Relaxed point defects in NdCu3Ni4O12 (Immm)

Each is one defect in a periodic cell, named by the atoms that it adds and removes. Nearby atoms may have rearranged, and its site needn't be the most stable one. Unless it was free, the lattice is the bulk crystal's, which may come from another functional.

One O vacancy (Cu15Nd5Ni20O59, net moment 12 μB), relaxed in r2SCAN:
99
Lattice="0 9.6563 0 3.437 -4.8282 9.0497 13.748 0 6.0332" pbc="T T T"
Ni 1.872 2.46 1.463
Ni 1.764 7.219 1.532
O 2.072 1.202 2.808
O 4.709 1.293 2.945
O 1.37 3.528 2.923
Cu 3.429 -0.013 2.987
O 5.558 3.567 2.986
Cu 6.903 4.816 3.031
O 2.122 -1.279 3.12
Nd 3.456 4.81 3.056
O 1.383 6.045 3.1
O 5.552 6.079 3.079
O 4.772 8.408 3.079
O 6.873 1.565 4.342
O 6.899 8.041 4.353
Ni 1.729 2.353 4.499
Ni 5.163 2.406 4.539
Ni 8.595 2.394 4.525
Ni 5.182 7.247 4.523
Ni 8.612 7.231 4.517
Ni 1.751 7.19 4.566
O 3.451 3.222 4.737
O 10.306 3.217 4.693
O 3.476 6.44 4.71
O 10.329 6.432 4.713
O 4.81 -1.252 5.97
O 8.977 -1.261 5.972
Cu 3.457 -0.008 6.044
Nd 6.885 -0.001 6.042
Cu 10.329 -0.001 6.037
O 12.461 3.561 6.049
Cu 6.871 4.828 6.025
Cu 10.249 4.86 6.029
O 5.585 6.102 5.978
O 8.205 6.07 5.968
O 12.457 6.092 6.002
O 11.689 8.41 6.003
Nd 13.77 0.011 6.119
O 4.796 1.261 6.118
O 8.973 1.258 6.089
O 11.693 1.256 6.098
O 8.137 3.538 6.053
O 5.551 3.581 6.113
Cu 3.461 4.817 6.077
O 10.218 3.311 7.32
O 3.472 -3.27 7.396
O 10.317 6.416 7.374
Ni 5.184 -2.418 7.534
Ni 8.586 2.435 7.53
Ni 11.928 2.469 7.487
O 3.457 3.266 7.472
Ni 8.622 7.243 7.54
Ni 5.175 2.424 7.579
Ni 12.051 7.227 7.564
O 6.918 -1.587 7.722
O 6.895 1.6 7.732
O 13.788 8.034 7.762
O 11.736 1.221 8.833
O 12.437 3.537 8.943
Cu 3.458 0.003 9.047
Cu 10.399 -0.006 9.005
O 4.777 1.261 9.023
O 9.081 1.277 8.968
O 5.548 3.583 9.033
O 8.239 3.574 9.01
Cu 13.779 4.797 9.037
O 5.542 -3.57 9.116
O 4.75 -1.284 9.077
O 9.1 -1.27 9.084
Cu 13.795 -0.21 9.134
Cu 6.988 0.036 9.053
Cu 6.901 4.836 9.066
Nd 10.348 4.819 9.068
O 12.428 6.048 9.132
O 8.257 6.096 9.107
O 11.711 -1.264 9.151
O 7.015 -1.513 10.343
O 13.779 1.456 10.253
O 6.934 1.573 10.401
O 13.777 -1.737 10.512
Ni 12.074 2.354 10.514
Ni 12.058 -2.468 10.603
Ni 8.648 -2.39 10.553
Ni 8.631 2.409 10.562
O 10.33 -3.238 10.744
O 10.337 3.218 10.732
O 12.445 -3.617 12.047
O 11.684 -1.281 12.031
O 15.863 -1.277 12.023
O 15.117 6.029 12.04
Nd 13.782 -0.001 12.083
O 11.695 1.23 12.114
O 15.856 1.239 12.144
O 12.476 3.529 12.113
O 15.071 3.528 12.134
Cu 10.328 4.802 12.069
Cu 13.776 4.791 12.091
Ni 15.489 -2.431 13.572
Ni 15.487 2.415 13.603
